Relaxed structures from a DFT study of Al(N(CH3)2)3I adsorbed on Al-terminated Al3Ti(110)

They can include metastable forms and reference structures, such as a clean host or a free molecule. Learned potentials proposed many of the starting structures, and made any amorphous part.

A slab (Al89C6H18IN3Ti24), relaxed in rev-vdW-DF2 with the first 64 atoms held:
141
Lattice="13.8447 0 0 -3.1364 13.4847 0 0 0 27.5" pbc="T T F"
Al 2.4 0.843 6
Al 9.322 0.843 6
Al 0.277 2.528 6
Al 7.2 2.528 6
Al 5.077 4.214 6
Al 11.999 4.214 6
Al 2.954 5.9 6
Al 9.877 5.9 6
Al 0.832 7.585 6
Al 7.754 7.585 6
Al -1.291 9.271 6
Al 5.631 9.271 6
Al 3.509 10.956 6
Al 10.431 10.956 6
Al 1.386 12.642 6
Al 8.309 12.642 6
Al 0 0 7.355
Ti 6.922 0 7.355
Al 4.8 1.686 7.355
Ti 11.722 1.686 7.355
Ti 2.677 3.371 7.355
Al 9.599 3.371 7.355
Al 0.554 5.057 7.355
Ti 7.477 5.057 7.355
Ti -1.568 6.742 7.355
Al 5.354 6.742 7.355
Ti 3.232 8.428 7.355
Al 10.154 8.428 7.355
Al 1.109 10.114 7.355
Ti 8.031 10.114 7.355
Ti -1.014 11.799 7.355
Al 5.909 11.799 7.355
Al 2.4 0.843 8.71
Al 9.322 0.843 8.71
Al 0.277 2.528 8.71
Al 7.2 2.528 8.71
Al 5.077 4.214 8.71
Al 11.999 4.214 8.71
Al 2.954 5.9 8.71
Al 9.877 5.9 8.71
Al 0.832 7.585 8.71
Al 7.754 7.585 8.71
Al -1.291 9.271 8.71
Al 5.631 9.271 8.71
Al 3.509 10.956 8.71
Al 10.431 10.956 8.71
Al 1.386 12.642 8.71
Al 8.309 12.642 8.71
Ti 0 0 10.066
Al 6.922 0 10.066
Ti 4.8 1.686 10.066
Al 11.722 1.686 10.066
Al 2.677 3.371 10.066
Ti 9.599 3.371 10.066
Ti 0.554 5.057 10.066
Al 7.477 5.057 10.066
Al -1.568 6.742 10.066
Ti 5.354 6.742 10.066
Al 3.232 8.428 10.066
Ti 10.154 8.428 10.066
Ti 1.109 10.114 10.066
Al 8.031 10.114 10.066
Al -1.014 11.799 10.066
Ti 5.909 11.799 10.066
Al 7.193 2.525 11.35
Al 5.64 9.263 11.344
Al 2.387 0.842 11.39
Al 0.27 2.529 11.417
Al 5.072 4.216 11.403
Al 12 4.208 11.42
Al 2.951 5.904 11.414
Al 9.88 5.889 11.416
Al 0.836 7.597 11.414
Al 7.761 7.577 11.413
Al -1.285 9.28 11.42
Al 3.518 10.959 11.428
Al 10.436 10.959 11.417
Al 8.313 12.648 11.4
Al 9.316 0.842 11.489
Al 1.381 12.648 11.457
Ti 3.766 13.482 12.719
Ti 11.707 1.669 12.804
Ti 2.661 3.383 12.77
Ti 7.478 5.042 12.773
Ti -1.561 6.747 12.783
Ti 3.258 8.439 12.772
Ti 8.05 10.101 12.764
Ti -1.003 11.824 12.804
Al 4.762 1.683 12.888
Al 5.35 6.708 12.94
Al 5.909 11.779 12.925
Al 13.832 -0.001 12.961
Al 9.579 3.318 13.043
Al 0.549 5.064 12.968
Al 10.172 8.429 12.967
Al 1.193 10.225 13.101
Al 7.153 2.517 13.924
Al 5.681 9.201 13.924
Al 2.374 0.852 14.01
Al 5.06 4.222 14.044
Al 0.848 7.607 14.05
Al 8.29 12.654 14.03
Al 0.261 2.533 14.063
Al 11.99 4.205 14.069
Al 2.95 5.915 14.063
Al 9.89 5.896 14.06
Al 7.78 7.56 14.055
Al -1.266 9.293 14.062
Al 10.435 10.96 14.069
Al 3.617 10.965 14.21
Al 1.531 12.84 14.312
Al 9.061 0.638 14.375
H 5.519 1.872 15.947
H 6.018 10.838 16.192
H 1.855 10.242 16.335
N 3.882 10.927 16.255
N 1.862 13.315 16.322
N 8.538 0.406 16.4
H 3.821 1.615 16.384
H 7.478 2.282 16.495
H 5.21 9.284 16.51
C 4.853 1.286 16.597
H 3.077 8.991 16.566
C 5.177 10.369 16.719
H 6.943 12.418 16.683
Al 3.726 12.797 16.725
H 9.23 2.397 16.771
C 2.823 10.036 16.809
H 0.717 11.594 16.932
H -0.174 13.121 16.881
H 10.557 0.602 17.044
C 8.337 1.778 16.963
C 0.796 12.664 17.144
C 6.597 13.357 17.129
H 5.078 1.506 17.656
H 5.3 10.506 17.808
H 2.738 10.147 17.903
H 8.163 1.731 18.051
H 0.981 12.807 18.22
H 6.376 13.194 18.196
I 3.708 12.799 19.34

A slab (Al89C6H18IN3Ti24), relaxed in rev-vdW-DF2 with the first 64 atoms held:
141
Lattice="13.8447 0 0 -3.1364 13.4847 0 0 0 27.5" pbc="T T F"
Al 2.4 0.843 6
Al 9.322 0.843 6
Al 0.277 2.528 6
Al 7.2 2.528 6
Al 5.077 4.214 6
Al 11.999 4.214 6
Al 2.954 5.9 6
Al 9.877 5.9 6
Al 0.832 7.585 6
Al 7.754 7.585 6
Al -1.291 9.271 6
Al 5.631 9.271 6
Al 3.509 10.956 6
Al 10.431 10.956 6
Al 1.386 12.642 6
Al 8.309 12.642 6
Al 0 0 7.355
Ti 6.922 0 7.355
Al 4.8 1.686 7.355
Ti 11.722 1.686 7.355
Ti 2.677 3.371 7.355
Al 9.599 3.371 7.355
Al 0.554 5.057 7.355
Ti 7.477 5.057 7.355
Ti -1.568 6.742 7.355
Al 5.354 6.742 7.355
Ti 3.232 8.428 7.355
Al 10.154 8.428 7.355
Al 1.109 10.114 7.355
Ti 8.031 10.114 7.355
Ti -1.014 11.799 7.355
Al 5.909 11.799 7.355
Al 2.4 0.843 8.71
Al 9.322 0.843 8.71
Al 0.277 2.528 8.71
Al 7.2 2.528 8.71
Al 5.077 4.214 8.71
Al 11.999 4.214 8.71
Al 2.954 5.9 8.71
Al 9.877 5.9 8.71
Al 0.832 7.585 8.71
Al 7.754 7.585 8.71
Al -1.291 9.271 8.71
Al 5.631 9.271 8.71
Al 3.509 10.956 8.71
Al 10.431 10.956 8.71
Al 1.386 12.642 8.71
Al 8.309 12.642 8.71
Ti 0 0 10.066
Al 6.922 0 10.066
Ti 4.8 1.686 10.066
Al 11.722 1.686 10.066
Al 2.677 3.371 10.066
Ti 9.599 3.371 10.066
Ti 0.554 5.057 10.066
Al 7.477 5.057 10.066
Al -1.568 6.742 10.066
Ti 5.354 6.742 10.066
Al 3.232 8.428 10.066
Ti 10.154 8.428 10.066
Ti 1.109 10.114 10.066
Al 8.031 10.114 10.066
Al -1.014 11.799 10.066
Ti 5.909 11.799 10.066
Al 9.328 0.839 11.414
Al 2.401 0.85 11.416
Al 0.284 2.532 11.416
Al 7.207 2.523 11.362
Al 5.081 4.206 11.444
Al 12.006 4.215 11.415
Al 2.946 5.902 11.444
Al 9.877 5.9 11.415
Al 0.825 7.592 11.362
Al 7.748 7.576 11.401
Al -1.296 9.276 11.414
Al 5.624 9.263 11.401
Al 3.508 10.957 11.415
Al 10.427 10.955 11.416
Al 1.385 12.649 11.415
Al 8.309 12.638 11.416
Ti 11.732 1.682 12.779
Ti 2.695 3.394 12.786
Ti 7.488 5.039 12.756
Ti 12.271 6.746 12.773
Ti 3.212 8.434 12.756
Ti 8.013 10.09 12.785
Ti -1.019 11.808 12.779
Ti 3.791 13.48 12.773
Al 9.627 3.374 12.95
Al 1.106 10.14 12.95
Al 0 -0.001 12.968
Al 4.815 1.716 12.985
Al 0.581 5.078 12.985
Al 5.304 6.679 13.014
Al 10.147 8.424 12.973
Al 5.907 11.792 12.973
Al 7.251 2.507 13.955
Al 0.8 7.63 13.955
Al 9.343 0.831 14.057
Al 2.403 0.859 14.055
Al 0.292 2.534 14.055
Al 12.008 4.212 14.063
Al 9.873 5.888 14.063
Al 7.74 7.549 14.057
Al 5.6 9.248 14.057
Al -1.307 9.287 14.057
Al 3.499 10.95 14.063
Al 10.417 10.953 14.063
Al 1.383 12.649 14.062
Al 8.309 12.627 14.063
Al 5.122 4.2 14.286
Al 2.931 5.939 14.285
H 5.127 1.943 16.249
N 5.257 4.075 16.341
H 0.733 5.43 16.253
N 2.779 6.041 16.341
H 7.256 4.848 16.401
H 3.077 8.163 16.402
H 3.565 2.762 16.462
H 7.138 3.071 16.522
H 1.885 4.094 16.462
H 1.373 7.644 16.523
C 4.624 2.788 16.755
C 6.667 4.025 16.826
C 1.671 5.132 16.756
C 2.41 7.402 16.826
I 6.04 7.607 17.059
Al 4.42 5.564 17.273
H 4.716 2.642 17.843
H 1.511 5.186 17.845
H 6.697 4.077 17.93
H 2.455 7.443 17.93
H 2.846 3.575 18.785
N 4.156 5.235 19.037
C 3.321 4.171 19.574
H 5.383 6.802 19.765
C 4.745 5.989 20.133
H 3.908 3.474 20.208
H 2.511 4.575 20.216
H 5.366 5.339 20.783
H 3.964 6.437 20.781

A slab (Al89C6H18IN3Ti24), relaxed in rev-vdW-DF2 with the first 64 atoms held:
141
Lattice="13.8447 0 0 -3.1364 13.4847 0 0 0 27.5" pbc="T T F"
Al 2.4 0.843 6
Al 9.322 0.843 6
Al 0.277 2.528 6
Al 7.2 2.528 6
Al 5.077 4.214 6
Al 11.999 4.214 6
Al 2.954 5.9 6
Al 9.877 5.9 6
Al 0.832 7.585 6
Al 7.754 7.585 6
Al -1.291 9.271 6
Al 5.631 9.271 6
Al 3.509 10.956 6
Al 10.431 10.956 6
Al 1.386 12.642 6
Al 8.309 12.642 6
Al 0 0 7.355
Ti 6.922 0 7.355
Al 4.8 1.686 7.355
Ti 11.722 1.686 7.355
Ti 2.677 3.371 7.355
Al 9.599 3.371 7.355
Al 0.554 5.057 7.355
Ti 7.477 5.057 7.355
Ti -1.568 6.742 7.355
Al 5.354 6.742 7.355
Ti 3.232 8.428 7.355
Al 10.154 8.428 7.355
Al 1.109 10.114 7.355
Ti 8.031 10.114 7.355
Ti -1.014 11.799 7.355
Al 5.909 11.799 7.355
Al 2.4 0.843 8.71
Al 9.322 0.843 8.71
Al 0.277 2.528 8.71
Al 7.2 2.528 8.71
Al 5.077 4.214 8.71
Al 11.999 4.214 8.71
Al 2.954 5.9 8.71
Al 9.877 5.9 8.71
Al 0.832 7.585 8.71
Al 7.754 7.585 8.71
Al -1.291 9.271 8.71
Al 5.631 9.271 8.71
Al 3.509 10.956 8.71
Al 10.431 10.956 8.71
Al 1.386 12.642 8.71
Al 8.309 12.642 8.71
Ti 0 0 10.066
Al 6.922 0 10.066
Ti 4.8 1.686 10.066
Al 11.722 1.686 10.066
Al 2.677 3.371 10.066
Ti 9.599 3.371 10.066
Ti 0.554 5.057 10.066
Al 7.477 5.057 10.066
Al -1.568 6.742 10.066
Ti 5.354 6.742 10.066
Al 3.232 8.428 10.066
Ti 10.154 8.428 10.066
Ti 1.109 10.114 10.066
Al 8.031 10.114 10.066
Al -1.014 11.799 10.066
Ti 5.909 11.799 10.066
Al 2.393 0.842 11.415
Al 9.318 0.851 11.444
Al 0.27 2.526 11.416
Al 7.191 2.534 11.361
Al 5.071 4.218 11.414
Al 11.998 4.207 11.417
Al 2.954 5.904 11.416
Al 9.877 5.893 11.415
Al 0.836 7.586 11.416
Al 7.754 7.585 11.415
Al -1.286 9.266 11.414
Al 5.639 9.279 11.402
Al 3.515 10.965 11.402
Al 10.438 10.95 11.363
Al 1.385 12.642 11.415
Al 8.317 12.64 11.444
Ti 6.911 0.018 12.756
Ti 11.704 1.664 12.786
Ti 2.667 3.375 12.779
Ti 7.472 5.062 12.773
Ti -1.563 6.734 12.779
Ti 3.25 8.451 12.785
Ti 8.05 10.108 12.757
Ti -1.009 11.796 12.773
Al 4.772 1.683 12.95
Al 10.157 8.402 12.95
Al 9.584 3.342 12.984
Al 0.555 5.058 12.968
Al 5.356 6.751 12.973
Al 1.115 10.117 12.972
Al 5.959 11.863 13.015
Al 10.682 13.464 12.984
Al 7.148 2.551 13.953
Al 10.463 10.913 13.956
Al 2.392 0.845 14.062
Al 0.262 2.523 14.055
Al 5.056 4.227 14.057
Al 11.996 4.199 14.056
Al 2.953 5.915 14.063
Al 9.88 5.893 14.063
Al 0.846 7.588 14.063
Al 7.764 7.593 14.063
Al -1.275 9.255 14.057
Al 5.663 9.294 14.058
Al 3.522 10.992 14.056
Al 1.39 12.653 14.062
Al 9.277 0.858 14.284
Al 8.333 12.606 14.286
H 9.24 3.115 16.246
H 10.53 13.153 16.246
N 9.135 0.982 16.339
N 8.491 12.519 16.342
H 7.144 0.187 16.391
H 12.499 0.991 16.448
H 8.215 10.395 16.418
H 7.242 1.965 16.514
H 10.811 2.315 16.466
H 9.914 10.932 16.531
C 9.59 13.443 16.749
C 7.723 1.016 16.818
C 9.75 2.277 16.754
C 8.876 11.165 16.835
I 5.244 10.929 17.064
Al 6.848 12.986 17.273
H 9.653 2.423 17.842
H 9.753 13.398 17.837
H 7.689 0.962 17.922
H 8.834 11.131 17.94
H 11.538 1.512 18.775
N 7.109 13.325 19.036
C 11.072 0.913 19.567
H 5.896 11.751 19.772
C 6.526 12.572 20.136
H 11.888 0.519 20.208
H 10.48 1.607 20.201
H 7.311 12.134 20.786
H 5.899 13.22 20.782

A slab (Al89C6H18IN3Ti24), relaxed in rev-vdW-DF2 with the first 64 atoms held:
141
Lattice="13.8447 0 0 -3.1364 13.4847 0 0 0 27.5" pbc="T T F"
Al 2.4 0.843 6
Al 9.322 0.843 6
Al 0.277 2.528 6
Al 7.2 2.528 6
Al 5.077 4.214 6
Al 11.999 4.214 6
Al 2.954 5.9 6
Al 9.877 5.9 6
Al 0.832 7.585 6
Al 7.754 7.585 6
Al -1.291 9.271 6
Al 5.631 9.271 6
Al 3.509 10.956 6
Al 10.431 10.956 6
Al 1.386 12.642 6
Al 8.309 12.642 6
Al 0 0 7.355
Ti 6.922 0 7.355
Al 4.8 1.686 7.355
Ti 11.722 1.686 7.355
Ti 2.677 3.371 7.355
Al 9.599 3.371 7.355
Al 0.554 5.057 7.355
Ti 7.477 5.057 7.355
Ti -1.568 6.742 7.355
Al 5.354 6.742 7.355
Ti 3.232 8.428 7.355
Al 10.154 8.428 7.355
Al 1.109 10.114 7.355
Ti 8.031 10.114 7.355
Ti -1.014 11.799 7.355
Al 5.909 11.799 7.355
Al 2.4 0.843 8.71
Al 9.322 0.843 8.71
Al 0.277 2.528 8.71
Al 7.2 2.528 8.71
Al 5.077 4.214 8.71
Al 11.999 4.214 8.71
Al 2.954 5.9 8.71
Al 9.877 5.9 8.71
Al 0.832 7.585 8.71
Al 7.754 7.585 8.71
Al -1.291 9.271 8.71
Al 5.631 9.271 8.71
Al 3.509 10.956 8.71
Al 10.431 10.956 8.71
Al 1.386 12.642 8.71
Al 8.309 12.642 8.71
Ti 0 0 10.066
Al 6.922 0 10.066
Ti 4.8 1.686 10.066
Al 11.722 1.686 10.066
Al 2.677 3.371 10.066
Ti 9.599 3.371 10.066
Ti 0.554 5.057 10.066
Al 7.477 5.057 10.066
Al -1.568 6.742 10.066
Ti 5.354 6.742 10.066
Al 3.232 8.428 10.066
Ti 10.154 8.428 10.066
Ti 1.109 10.114 10.066
Al 8.031 10.114 10.066
Al -1.014 11.799 10.066
Ti 5.909 11.799 10.066
Al 2.958 5.885 11.336
Al 2.4 0.849 11.401
Al 9.312 0.846 11.416
Al 0.273 2.531 11.415
Al 7.201 2.526 11.417
Al 5.086 4.214 11.413
Al 12.003 4.222 11.421
Al 9.889 5.905 11.424
Al 0.837 7.573 11.423
Al 7.769 7.588 11.419
Al -1.305 9.276 11.442
Al 5.629 9.263 11.404
Al 10.419 10.967 11.386
Al 1.385 12.642 11.351
Al 8.289 12.641 11.418
Al 3.502 10.942 11.492
Ti 3.249 8.385 12.726
Ti -1.035 11.821 12.736
Ti 11.711 1.688 12.783
Ti 2.684 3.362 12.762
Ti 7.496 5.053 12.779
Ti -1.532 6.779 12.813
Ti 8.017 10.113 12.789
Ti 3.758 13.465 12.792
Al 5.394 6.737 12.942
Al 1.054 10.05 12.911
Al 13.834 0.02 12.955
Al 4.812 1.701 12.954
Al 9.603 3.372 12.972
Al 0.567 5.066 12.987
Al 10.19 8.456 13.033
Al 5.86 11.767 13.028
Al 3.029 5.848 13.906
Al 1.363 12.662 13.926
Al 2.392 0.859 14.034
Al 5.58 9.255 14.039
Al 10.407 10.986 14
Al 9.3 0.824 14.066
Al 0.268 2.532 14.064
Al 7.209 2.511 14.064
Al 5.113 4.196 14.057
Al 12 4.227 14.065
Al 9.899 5.915 14.071
Al 7.756 7.588 14.07
Al 8.299 12.652 14.06
Al 0.93 7.533 14.208
Al -1.223 9.377 14.283
Al 3.228 10.705 14.396
H -0.533 11.884 15.992
H 3.346 7.559 16.161
H -0.74 6.606 16.327
N 1.213 7.482 16.266
N -0.865 9.794 16.309
N 2.54 10.509 16.435
H 2.674 5.945 16.492
H -2.172 11.472 16.494
H 1.356 12.31 16.488
H 0.592 5.481 16.596
C 2.557 7.024 16.706
C -1.108 11.223 16.652
C 0.234 6.5 16.819
H 11.934 7.97 16.779
H 4.18 9.155 16.787
Al 0.97 9.318 16.814
H 10.938 9.436 16.767
H 3.087 12.547 16.793
C -1.919 9.03 17.049
C 2.235 11.872 16.979
H 4.544 10.87 17.06
C 3.771 10.091 17.183
H -0.862 11.419 17.712
H 2.686 7.163 17.795
H 0.124 6.609 17.911
H -1.795 9.13 18.139
H 2.045 11.826 18.065
H 3.564 9.972 18.259
I 0.916 9.28 19.406
